Relaxed crystal structures

VS4 (C2/c), relaxed in r2SCAN:
{"group": "I2/a", "cell": {"a": 12.214, "b": 10.71, "c": 7.028, "beta": 99.47}, "sites": [["V", "8f", 0.1239, 0.0008, -0.0001], ["S", "8f", 0.0032, 0.1755, 0.046], ["S", "8f", 0.0246, 0.0481, 0.2616], ["S", "8f", 0.2796, 0.0951, 0.231], ["S", "8f", 0.2639, 0.9065, 0.2305]]}

VS2 (I-4m2), relaxed in r2SCAN:
{"group": "I-4m2", "cell": {"a": 6.746, "c": 9.634}, "sites": [["V", "8i", 0.2263, 0, 0.1463], ["S", "8i", 0.2513, 0, 0.8807], ["S", "8i", 0.2615, 0, 0.3771]]}

V2S5 (Fdd2), relaxed in r2SCAN:
{"group": "Fdd2", "cell": {"a": 21.249, "b": 9.27, "c": 8.415}, "sites": [["V", "16b", 0.0806, 0.974, 0.846], ["S", "8a", 0, 0, 0.0106], ["S", "16b", 0.1645, 1.0023, 0.9973], ["S", "16b", 0.0791, 0.1235, 0.6725]]}

V2S5 (P1), relaxed in r2SCAN:
{"group": "P1", "cell": {"a": 6.684, "b": 6.706, "c": 15.055, "alpha": 84.59, "beta": 84.81, "gamma": 62.45}, "sites": [["V", "1a", 0, 0, 0], ["V", "1a", 0.0005, 0.515, 0.6025], ["V", "1a", 0.0271, 0.0226, 0.2025], ["V", "1a", 0.0415, 0.0335, 0.3991], ["V", "1a", 0.5022, 0.5006, 0.5985], ["V", "1a", 0.515, 0.0001, 0.6025], ["V", "1a", 0.9784, 0.9861, 0.8034], ["V", "1a", 0.9836, 0.9871, 0.6006], ["S", "1a", 0.1012, 0.6757, 0.912], ["S", "1a", 0.1528, 0.2013, 0.0759], ["S", "1a", 0.1543, 0.152, 0.6883], ["S", "1a", 0.1546, 0.6592, 0.6964], ["S", "1a", 0.176, 0.7062, 0.3181], ["S", "1a", 0.2142, 0.704, 0.1088], ["S", "1a", 0.3097, 0.8227, 0.8927], ["S", "1a", 0.3343, 0.8561, 0.5101], ["S", "1a", 0.3449, 0.3457, 0.5129], ["S", "1a", 0.3569, 0.8788, 0.2873], ["S", "1a", 0.6571, 0.1535, 0.6976], ["S", "1a", 0.6566, 0.6554, 0.6903], ["S", "1a", 0.6669, 0.1457, 0.9176], ["S", "1a", 0.7133, 0.2005, 0.3081], ["S", "1a", 0.8148, 0.319, 0.0936], ["S", "1a", 0.8422, 0.8467, 0.5], ["S", "1a", 0.8514, 0.314, 0.8836], ["S", "1a", 0.8547, 0.3355, 0.5099], ["S", "1a", 0.8764, 0.8203, 0.1268], ["S", "1a", 0.9232, 0.3456, 0.2922]]}

VS3 (P1), relaxed in r2SCAN:
{"group": "P1", "cell": {"a": 6.637, "b": 6.747, "c": 27.365, "alpha": 90.26, "beta": 96.37, "gamma": 118.7}, "sites": [["V", "1a", 0, 0, 0], ["V", "1a", 0.0266, 0.553, 0.0024], ["V", "1a", 0.0708, 0.0756, 0.1153], ["V", "1a", 0.1805, 0.0748, 0.2234], ["V", "1a", 0.3092, 0.0649, 0.3349], ["V", "1a", 0.4425, 0.0563, 0.4465], ["V", "1a", 0.474, 0.0134, 0.0006], ["V", "1a", 0.5036, 0.5631, 0.0043], ["V", "1a", 0.5749, 0.0452, 0.5578], ["V", "1a", 0.7055, 0.0338, 0.6693], ["V", "1a", 0.8296, 0.019, 0.7809], ["V", "1a", 0.9381, 0.0105, 0.8901], ["S", "1a", 0.0196, 0.3339, 0.8451], ["S", "1a", 0.0343, 0.7597, 0.2763], ["S", "1a", 0.0596, 0.8872, 0.3985], ["S", "1a", 0.1153, 0.2573, 0.2924], ["S", "1a", 0.1935, 0.3673, 0.0517], ["S", "1a", 0.2041, 0.8798, 0.0579], ["S", "1a", 0.2052, 0.1817, 0.8284], ["S", "1a", 0.2512, 0.3961, 0.1727], ["S", "1a", 0.2574, 0.7474, 0.3832], ["S", "1a", 0.2996, 0.1858, 0.9505], ["S", "1a", 0.3031, 0.6873, 0.9481], ["S", "1a", 0.3044, 0.7387, 0.4984], ["S", "1a", 0.3239, 0.862, 0.6207], ["S", "1a", 0.3683, 0.8788, 0.2652], ["S", "1a", 0.377, 0.2345, 0.5161], ["S", "1a", 0.4481, 0.2451, 0.1646], ["S", "1a", 0.4512, 0.3808, 0.2827], ["S", "1a", 0.4937, 0.3741, 0.398], ["S", "1a", 0.5262, 0.7271, 0.6056], ["S", "1a", 0.5614, 0.83, 0.8392], ["S", "1a", 0.5677, 0.714, 0.7205], ["S", "1a", 0.6341, 0.2088, 0.7389], ["S", "1a", 0.6406, 0.8674, 0.4879], ["S", "1a", 0.6923, 0.2346, 0.3831], ["S", "1a", 0.6955, 0.3838, 0.0456], ["S", "1a", 0.7041, 0.8897, 0.055], ["S", "1a", 0.7134, 0.3632, 0.5058], ["S", "1a", 0.7551, 0.3524, 0.6213], ["S", "1a", 0.7751, 0.6992, 0.8296], ["S", "1a", 0.8003, 0.6793, 0.9481], ["S", "1a", 0.8043, 0.9263, 0.1776], ["S", "1a", 0.8072, 0.1767, 0.9537], ["S", "1a", 0.9056, 0.8472, 0.7114], ["S", "1a", 0.957, 0.2168, 0.6064], ["S", "1a", 0.9651, 0.7494, 0.1604], ["S", "1a", 0.9712, 0.3388, 0.7292]]}

V4S7 (P-3), relaxed in r2SCAN:
{"group": "P-3", "cell": {"a": 8.865, "c": 5.763}, "sites": [["V", "1a", 0, 0, 0], ["V", "1b", 0, 0, 0.5], ["V", "6g", 0.4531, 0.3048, 0.0018], ["S", "6g", 0.1913, 0.2387, 0.2377], ["S", "6g", 0.4724, 0.0961, 0.2433], ["S", "2d", "1/3", "2/3", 0.2578]]}

VS3 (Pnnm), relaxed in r2SCAN:
{"group": "Pnnm", "cell": {"a": 4.796, "b": 5.915, "c": 10.654}, "sites": [["V", "4e", 0, 0, 0.3314], ["S", "4g", 0.178, 0.3974, 0], ["S", "8h", 0.1661, 0.3877, 0.3223]]}
